Relaxed structures from a DFT study of TiCl4 adsorbed on bare α-Al2O3(0001)

They can include metastable forms and reference structures, such as a clean host or a free molecule. Learned potentials proposed many of the starting structures, and made any amorphous part.

A slab (Al56Cl4O84Ti), relaxed in r2SCAN+rVV10 with the first 35 atoms held:
145
Lattice="12.5758 0 0 -6.2879 10.891 0 0 0 28" pbc="T T F"
Al 0.001 0 5
Al 8.085 1.556 5
Al 3.594 3.112 5
Al -0.897 4.668 5
Al 7.187 6.224 5
Al 2.696 7.78 5
Al -1.796 9.335 5
O 11.002 0.59 5.137
O 1.299 1.069 5.137
O 3.871 1.453 5.137
O 6.511 2.146 5.137
O 9.383 2.625 5.137
O -0.621 3.009 5.137
O 2.019 3.702 5.137
O 4.892 4.181 5.137
O 7.464 4.565 5.137
O -2.472 5.258 5.137
O 0.401 5.737 5.137
O 2.972 6.121 5.137
O 5.612 6.814 5.137
O -4.091 7.293 5.137
O -1.519 7.677 5.137
O 1.121 8.369 5.137
O 3.994 8.848 5.137
O 6.565 9.233 5.137
O -3.37 9.925 5.137
O -0.498 10.404 5.137
O 2.074 10.789 5.137
Al 5.391 1.038 6.002
Al 0.899 2.594 6.002
Al 8.984 4.149 6.002
Al 4.492 5.705 6.002
Al 0.001 7.261 6.002
Al -4.49 8.817 6.002
Al 3.594 10.373 6.002
Al 2.695 0.52 6.279
Al 10.779 2.077 6.279
Al 6.29 3.631 6.287
Al 1.796 5.188 6.285
Al -2.695 6.741 6.284
Al 5.39 8.295 6.283
Al 0.902 9.854 6.282
O 4.277 0.066 7.284
O 6.789 0.556 7.281
O 9.594 0.932 7.268
O -0.217 1.622 7.271
O 2.3 2.121 7.28
O 5.1 2.49 7.287
O 7.871 3.177 7.272
O 10.381 3.679 7.271
O 0.617 4.052 7.282
O 3.377 4.733 7.287
O 5.892 5.227 7.29
O 8.693 5.601 7.278
O -1.11 6.29 7.284
O 1.404 6.784 7.287
O 4.206 7.153 7.288
O 6.969 7.841 7.287
O -3.088 8.34 7.282
O -0.28 8.716 7.282
O 2.483 9.389 7.282
O 4.996 9.884 7.272
O -4.778 10.264 7.277
Al 6.278 10.889 8.145
Al 8.089 1.559 8.16
Al 3.588 3.122 8.166
Al -0.905 4.67 8.175
Al 7.191 6.219 8.186
Al 2.699 7.773 8.184
Al -1.785 9.333 8.154
Al 5.409 1.048 8.604
Al 0.883 2.616 8.597
Al 8.982 4.159 8.582
Al 4.498 5.706 8.599
Al 0.006 7.255 8.592
Al -4.497 8.795 8.599
Al 3.592 10.36 8.579
O 11.178 0.464 9.433
O 1.117 0.958 9.418
O 6.707 2.046 9.449
O -0.632 3.246 9.434
O 8.375 0.1 9.453
O 3.856 1.664 9.467
O 9.206 2.535 9.459
O 2.202 3.562 9.508
O 4.709 4.073 9.488
O 7.477 4.768 9.489
O -2.305 5.158 9.48
O 0.224 5.64 9.491
O 2.986 6.316 9.497
O 5.793 6.706 9.495
O 8.3 7.181 9.463
O -1.509 7.896 9.469
O 1.293 8.257 9.488
O 3.821 8.749 9.489
O 6.599 9.457 9.499
O -3.182 9.829 9.453
O -0.712 10.322 9.502
Al 2.666 0.516 10.236
Al 10.788 2.084 10.419
Al 6.293 3.608 10.481
Al 1.791 5.158 10.509
Al -2.707 6.762 10.477
Al 5.417 8.303 10.502
Al 0.905 9.864 10.471
Al 0.005 0.011 10.72
Al 8.099 1.558 10.726
Al -1.805 9.342 10.732
Al 3.614 3.096 10.758
Al -0.892 4.672 10.757
Al 7.193 6.241 10.773
Al 2.706 7.771 10.768
O -0.386 1.558 11.456
O 6.999 0.445 11.573
O 9.623 1.14 11.585
O 5.121 2.608 11.604
O 7.693 3.069 11.624
O -2.013 3.561 11.616
O 0.615 4.22 11.644
O 3.203 4.603 11.643
O 6.067 5.106 11.627
O 8.71 5.818 11.639
O -1.295 6.213 11.615
O 1.572 6.669 11.637
O 4.23 7.356 11.64
O 6.826 7.783 11.639
O -2.949 8.278 11.576
O -0.3 8.949 11.626
O 2.31 9.302 11.623
O 5.199 9.805 11.633
O 4.032 0.101 11.688
O 2.385 1.965 11.683
O -4.684 10.531 11.663
Al 8.986 4.153 11.759
Al 4.492 5.692 11.797
Al 0.001 7.285 11.778
Al 3.608 10.377 11.77
Al -4.48 8.813 12.131
Al 5.542 1.036 12.174
Al 0.747 2.604 12.166
Ti 2.838 0.71 13.122
Cl 0.611 1.522 14.122
Cl 5.219 0.204 14.201
Cl 3.403 2.574 14.309
Cl -4.047 9.496 14.257

A slab (Al56Cl4O84Ti), relaxed in r2SCAN+rVV10 with the first 35 atoms held:
145
Lattice="12.5758 0 0 -6.2879 10.891 0 0 0 28" pbc="T T F"
Al 0.001 0 5
Al 8.085 1.556 5
Al 3.594 3.112 5
Al -0.897 4.668 5
Al 7.187 6.224 5
Al 2.696 7.78 5
Al -1.796 9.335 5
O 11.002 0.59 5.137
O 1.299 1.069 5.137
O 3.871 1.453 5.137
O 6.511 2.146 5.137
O 9.383 2.625 5.137
O -0.621 3.009 5.137
O 2.019 3.702 5.137
O 4.892 4.181 5.137
O 7.464 4.565 5.137
O -2.472 5.258 5.137
O 0.401 5.737 5.137
O 2.972 6.121 5.137
O 5.612 6.814 5.137
O -4.091 7.293 5.137
O -1.519 7.677 5.137
O 1.121 8.369 5.137
O 3.994 8.848 5.137
O 6.565 9.233 5.137
O -3.37 9.925 5.137
O -0.498 10.404 5.137
O 2.074 10.789 5.137
Al 5.391 1.038 6.002
Al 0.899 2.594 6.002
Al 8.984 4.149 6.002
Al 4.492 5.705 6.002
Al 0.001 7.261 6.002
Al -4.49 8.817 6.002
Al 3.594 10.373 6.002
Al 2.695 0.52 6.279
Al 10.779 2.077 6.279
Al 6.29 3.631 6.286
Al 1.796 5.188 6.285
Al -2.695 6.741 6.284
Al 5.39 8.295 6.283
Al 0.902 9.854 6.282
O 4.277 0.067 7.284
O 6.789 0.557 7.281
O 9.593 0.932 7.268
O -0.217 1.622 7.271
O 2.3 2.121 7.28
O 5.1 2.49 7.286
O 7.871 3.177 7.272
O 10.381 3.68 7.271
O 0.617 4.052 7.282
O 3.377 4.733 7.287
O 5.892 5.228 7.29
O 8.693 5.601 7.277
O -1.11 6.29 7.285
O 1.404 6.784 7.287
O 4.206 7.153 7.288
O 6.969 7.841 7.287
O -3.088 8.34 7.282
O -0.28 8.716 7.282
O 2.483 9.39 7.282
O 4.996 9.884 7.272
O -4.778 10.264 7.277
Al 6.278 10.889 8.146
Al 8.089 1.559 8.161
Al 3.588 3.122 8.166
Al -0.905 4.67 8.175
Al 7.191 6.219 8.186
Al 2.699 7.773 8.185
Al -1.785 9.334 8.155
Al 5.409 1.048 8.604
Al 0.884 2.616 8.598
Al 8.982 4.159 8.583
Al 4.498 5.706 8.599
Al 0.005 7.255 8.592
Al -4.497 8.795 8.599
Al 3.592 10.361 8.579
O 11.178 0.464 9.434
O 1.117 0.958 9.419
O 6.707 2.046 9.45
O -0.632 3.246 9.434
O 8.375 0.1 9.453
O 3.856 1.664 9.467
O 9.206 2.535 9.459
O 2.202 3.562 9.509
O 4.708 4.073 9.489
O 7.477 4.768 9.489
O -2.305 5.158 9.481
O 0.224 5.64 9.491
O 2.986 6.316 9.498
O 5.793 6.706 9.496
O 8.3 7.182 9.463
O -1.509 7.896 9.47
O 1.293 8.257 9.488
O 3.821 8.749 9.489
O 6.599 9.457 9.5
O -3.182 9.829 9.453
O -0.712 10.323 9.502
Al 2.667 0.516 10.238
Al 10.788 2.085 10.42
Al 6.293 3.608 10.481
Al 1.791 5.158 10.509
Al -2.707 6.762 10.477
Al 5.417 8.303 10.503
Al 0.905 9.864 10.471
Al 0.005 0.011 10.721
Al 8.099 1.558 10.726
Al -1.805 9.342 10.732
Al 3.613 3.096 10.758
Al -0.892 4.672 10.757
Al 7.192 6.241 10.774
Al 2.706 7.771 10.769
O -0.386 1.558 11.457
O 6.999 0.445 11.573
O 9.623 1.141 11.585
O 5.121 2.608 11.603
O 7.693 3.069 11.624
O -2.014 3.562 11.617
O 0.615 4.221 11.644
O 3.203 4.603 11.643
O 6.067 5.106 11.628
O 8.71 5.818 11.64
O -1.295 6.214 11.616
O 1.572 6.67 11.637
O 4.23 7.356 11.64
O 6.826 7.783 11.639
O -2.95 8.279 11.577
O -0.3 8.949 11.627
O 2.31 9.303 11.623
O 5.199 9.806 11.634
O 4.032 0.101 11.687
O 2.385 1.966 11.685
O -4.684 10.531 11.664
Al 8.986 4.153 11.761
Al 4.492 5.692 11.799
Al 0.001 7.285 11.78
Al 3.608 10.378 11.771
Al -4.48 8.813 12.132
Al 5.541 1.036 12.173
Al 0.746 2.604 12.168
Ti 2.839 0.711 13.124
Cl 0.611 1.526 14.124
Cl 5.217 0.201 14.201
Cl 3.406 2.574 14.311
Cl -4.05 9.497 14.259

A slab (Al56Cl4O84Ti), relaxed in r2SCAN+rVV10 with the first 35 atoms held:
145
Lattice="12.5758 0 0 -6.2879 10.891 0 0 0 28" pbc="T T F"
Al 0.001 0 5
Al 8.085 1.556 5
Al 3.594 3.112 5
Al -0.897 4.668 5
Al 7.187 6.224 5
Al 2.696 7.78 5
Al -1.796 9.335 5
O 11.002 0.59 5.137
O 1.299 1.069 5.137
O 3.871 1.453 5.137
O 6.511 2.146 5.137
O 9.383 2.625 5.137
O -0.621 3.009 5.137
O 2.019 3.702 5.137
O 4.892 4.181 5.137
O 7.464 4.565 5.137
O -2.472 5.258 5.137
O 0.401 5.737 5.137
O 2.972 6.121 5.137
O 5.612 6.814 5.137
O -4.091 7.293 5.137
O -1.519 7.677 5.137
O 1.121 8.369 5.137
O 3.994 8.848 5.137
O 6.565 9.233 5.137
O -3.37 9.925 5.137
O -0.498 10.404 5.137
O 2.074 10.789 5.137
Al 5.391 1.038 6.002
Al 0.899 2.594 6.002
Al 8.984 4.149 6.002
Al 4.492 5.705 6.002
Al 0.001 7.261 6.002
Al -4.49 8.817 6.002
Al 3.594 10.373 6.002
Al 2.695 0.517 6.281
Al 10.78 2.074 6.285
Al 6.294 3.632 6.282
Al 1.794 5.19 6.285
Al -2.693 6.74 6.277
Al 5.388 8.299 6.283
Al 0.902 9.855 6.286
O 4.273 0.071 7.295
O 6.789 0.567 7.287
O 9.594 0.934 7.279
O -0.208 1.619 7.281
O 2.302 2.125 7.288
O 5.098 2.484 7.29
O 7.866 3.172 7.275
O 10.381 3.675 7.271
O 0.624 4.048 7.291
O 3.372 4.734 7.288
O 5.884 5.222 7.282
O 8.695 5.603 7.268
O -1.108 6.287 7.276
O 1.406 6.786 7.285
O 4.198 7.154 7.288
O 6.975 7.841 7.269
O -3.084 8.334 7.266
O -0.28 8.71 7.274
O 2.479 9.4 7.284
O 4.996 9.892 7.276
O -4.777 10.267 7.272
Al 3.594 3.122 8.123
Al 8.089 1.563 8.177
Al -0.902 4.67 8.17
Al 7.186 6.219 8.16
Al 2.692 7.785 8.185
Al -1.784 9.319 8.161
Al 6.288 10.887 8.166
Al 5.397 1.026 8.614
Al 0.881 2.603 8.626
Al 8.995 4.154 8.581
Al 4.495 5.727 8.619
Al 0.007 7.263 8.589
Al -4.5 8.791 8.564
Al 3.592 10.377 8.59
O -0.637 3.244 9.437
O 7.482 4.778 9.44
O 5.811 6.73 9.441
O -3.184 9.773 9.423
O 8.359 0.116 9.474
O 11.19 0.484 9.453
O 1.164 0.976 9.457
O 3.822 1.681 9.518
O 6.652 2.059 9.492
O 9.182 2.535 9.473
O 2.199 3.597 9.55
O 4.697 4.062 9.475
O -2.295 5.161 9.462
O 0.219 5.65 9.474
O 2.976 6.298 9.512
O 8.311 7.196 9.464
O -1.499 7.884 9.475
O 1.302 8.251 9.493
O 3.813 8.75 9.473
O 6.596 9.452 9.474
O -0.68 10.287 9.456
Al 2.717 0.4 10.317
Al 6.314 3.674 10.422
Al 10.791 2.087 10.458
Al 1.74 5.197 10.484
Al -2.689 6.747 10.472
Al 5.4 8.311 10.468
Al 0.903 9.866 10.485
Al 3.588 3.155 10.65
Al -0.898 4.665 10.748
Al 7.193 6.244 10.727
Al 0.023 0.057 10.75
Al 8.06 1.558 10.767
Al 2.722 7.768 10.774
Al -1.767 9.343 10.751
O 4.082 0.028 11.528
O -0.349 1.589 11.519
O 6.052 5.123 11.511
O 6.92 0.463 11.607
O 9.601 1.147 11.608
O 7.645 3.093 11.623
O -2.035 3.569 11.6
O 0.624 4.248 11.607
O 8.704 5.804 11.607
O -1.291 6.204 11.612
O 1.596 6.657 11.649
O 4.245 7.365 11.612
O 6.805 7.766 11.62
O -2.921 8.257 11.606
O -0.268 8.92 11.642
O 2.317 9.315 11.621
O 5.195 9.816 11.611
O -4.717 10.535 11.587
O 4.957 2.668 11.762
Al 8.966 4.146 11.813
O 3.343 4.596 11.837
Al 0.014 7.257 11.806
Al -4.49 8.858 11.79
Al 3.615 10.388 11.81
Al 5.383 0.976 12.145
Al 4.631 5.806 12.176
O 2.403 2.346 12.274
Al 0.57 2.718 12.438
Ti 3.634 3.21 13.284
Cl 5.034 1.387 14.293
Cl 4.851 5.29 14.282
Cl -0.331 2.716 14.371
Cl 2.619 3.281 15.226
